Relaxed point defects in LiTa3O8 (P21/c)

Each is one defect in a periodic cell, named by the atoms that it adds and removes. Nearby atoms may have rearranged, and its site needn't be the most stable one. Unless it was free, the lattice is the bulk crystal's, which may come from another functional.

One Li vacancy (Li15O128Ta48, charge -1), loosely relaxed in r2SCAN:
191
Lattice="7.4633 -10.0887 0.0059 7.4633 10.0887 0.0059 2.9227 0 14.5844" pbc="T T T"
O 9.921 -5.575 0.584
O 2.541 -0.604 0.563
O 9.915 -0.528 0.583
O 9.92 4.517 0.581
O 6.121 -7.226 0.707
O 6.131 -2.186 0.71
O 6.157 2.851 0.707
O 6.127 7.889 0.714
Ta 5.22 -3.816 1.137
Ta 5.247 1.217 1.133
Ta 12.697 1.224 1.135
Ta 5.216 6.259 1.145
Li 8.873 -3.823 1.162
Li 8.881 1.235 1.162
Li 8.878 6.281 1.159
O 7.014 -4.716 1.443
O 7.041 0.322 1.441
O 14.425 0.303 1.437
O 7.021 5.374 1.437
O 3.564 -2.934 1.51
O 11.012 -2.917 1.484
O 3.62 2.144 1.497
O 11.01 2.122 1.492
O 8.505 -6.994 2.331
O 4.684 -5.47 2.261
O 8.503 -2.03 2.265
O 4.709 -0.426 2.264
O 12.131 -0.428 2.275
O 8.504 3.026 2.267
O 4.692 4.613 2.259
O 8.51 8.074 2.256
Ta 6.787 -6.356 2.377
Ta 10.397 -6.402 2.423
Ta 2.938 -1.284 2.417
Ta 6.792 -1.311 2.381
Ta 10.408 -1.32 2.442
Ta 14.258 -1.299 2.376
Ta 6.789 3.741 2.377
Ta 10.413 3.722 2.437
O 9.618 -4.689 3.186
O 5.84 -2.966 3.152
O 13.29 -2.969 3.155
O 2.151 0.313 3.238
O 9.571 0.339 3.189
O 5.855 2.075 3.153
O 13.294 2.076 3.156
O 9.575 5.38 3.184
O 3.062 -2.19 4.11
O 10.524 -2.175 4.132
O 3.069 2.862 4.131
O 10.524 2.861 4.128
O 6.792 -5.484 4.164
O 6.809 -0.445 4.161
O 14.269 -0.443 4.165
O 6.806 4.603 4.16
Ta 5.844 -3.83 4.926
Ta 9.696 -3.842 4.86
Ta 2.234 1.218 4.879
Ta 5.853 1.216 4.931
Ta 9.693 1.205 4.87
Ta 13.314 1.214 4.929
Ta 5.847 6.263 4.924
Ta 9.696 6.265 4.855
O 7.951 -2.952 5.044
O 11.599 0.501 5.049
O 7.955 2.096 5.049
O 11.597 5.542 5.048
O 7.947 7.143 5.042
O 7.946 -7.996 5.052
O 11.601 -4.542 5.058
O 4.145 0.505 5.064
O 9.083 -5.44 5.824
O 1.623 -0.389 5.842
O 9.09 -0.396 5.827
O 9.09 4.654 5.822
O 5.623 -2.194 5.87
O 13.086 -2.194 5.875
O 13.082 2.847 5.874
O 5.629 2.852 5.868
Li 11.235 -6.337 6.148
Li 3.766 -1.294 6.138
Li 11.233 -1.292 6.149
Li 11.229 3.753 6.147
Ta 7.412 -6.336 6.164
Ta 7.418 -1.299 6.166
Ta 14.883 -1.29 6.172
Ta 7.423 3.758 6.167
O 6.506 -4.707 6.599
O 6.519 0.335 6.598
O 13.968 0.334 6.603
O 6.513 5.382 6.597
O 10.186 -8.086 6.74
O 10.183 -3.044 6.728
O 10.184 1.996 6.727
O 10.181 7.04 6.723
O 7.65 -7.039 7.872
O 7.656 -1.998 7.874
O 7.659 3.05 7.874
O 7.652 8.092 7.875
O 11.325 -5.379 7.996
O 3.865 -0.341 7.993
O 11.328 -0.336 8.002
O 11.328 4.705 8.001
Li 6.606 -3.753 8.447
Ta 10.42 -3.751 8.426
Ta 2.964 1.288 8.432
Li 6.61 1.291 8.447
Ta 10.421 1.293 8.43
Li 6.607 6.336 8.446
Ta 10.424 6.338 8.425
Li 14.07 1.291 8.451
O 4.751 -2.851 8.722
O 12.216 -2.85 8.732
O 4.756 2.195 8.718
O 12.215 2.193 8.733
O 8.75 -4.652 8.774
O 8.752 0.392 8.776
O 16.214 0.393 8.787
O 8.753 5.439 8.777
O 6.241 4.546 9.547
O 9.888 -7.14 9.553
O 6.237 -5.545 9.551
O 9.89 -2.095 9.555
O 6.24 -0.502 9.551
O 13.701 -0.501 9.557
O 9.889 2.948 9.555
O 9.887 7.99 9.552
Ta 8.146 -6.256 9.725
Ta 11.993 -6.26 9.665
Ta 4.526 -1.214 9.665
Ta 8.144 -1.213 9.729
Ta 11.989 -1.217 9.67
Ta 15.608 -1.214 9.732
Ta 8.144 3.834 9.726
Ta 11.989 3.829 9.672
O 11.033 -4.602 10.438
O 3.576 0.441 10.429
O 11.031 0.44 10.441
O 11.03 5.482 10.439
O 7.317 -2.87 10.468
O 14.776 -2.865 10.482
O 7.317 2.18 10.473
O 14.772 2.178 10.475
O 8.254 -5.391 11.41
O 4.532 -2.094 11.431
O 11.999 -2.078 11.449
O 8.253 -0.342 11.411
O 15.713 -0.345 11.419
O 4.536 2.966 11.42
O 11.998 2.96 11.448
O 8.252 4.702 11.413
Ta 7.419 -3.734 12.162
Ta 11.04 -3.738 12.216
Ta 3.574 1.31 12.225
Ta 7.419 1.314 12.165
Ta 11.039 1.305 12.219
Ta 14.882 1.311 12.164
Ta 11.036 6.35 12.22
Ta 7.416 6.353 12.165
O 9.32 -8.069 12.329
O 13.138 -4.614 12.331
O 9.327 -3.025 12.331
O 5.68 0.428 12.331
O 13.137 0.424 12.335
O 9.33 2.024 12.33
O 13.141 5.465 12.334
O 9.327 7.064 12.335
O 6.812 -2.133 13.089
O 14.276 -2.128 13.118
O 3.348 -0.337 13.142
O 6.817 2.916 13.109
O 14.275 2.915 13.113
O 10.812 -5.367 13.156
O 10.811 -0.33 13.157
O 10.812 4.71 13.155
Li 8.96 -6.276 13.441
Li 8.957 -1.237 13.439
Li 8.958 3.811 13.444
Ta 12.601 -6.282 13.466
Ta 5.139 -1.222 13.456
Ta 12.605 -1.229 13.466
Li 16.422 -1.235 13.455
Ta 12.606 3.817 13.464
O 11.684 -7.878 13.84
O 11.7 -2.86 13.887
O 11.702 2.183 13.887
O 11.702 7.225 13.882
O 7.908 -4.518 14.011
O 7.926 0.526 14.006
O 15.363 0.525 14.013
O 7.906 5.569 14.014
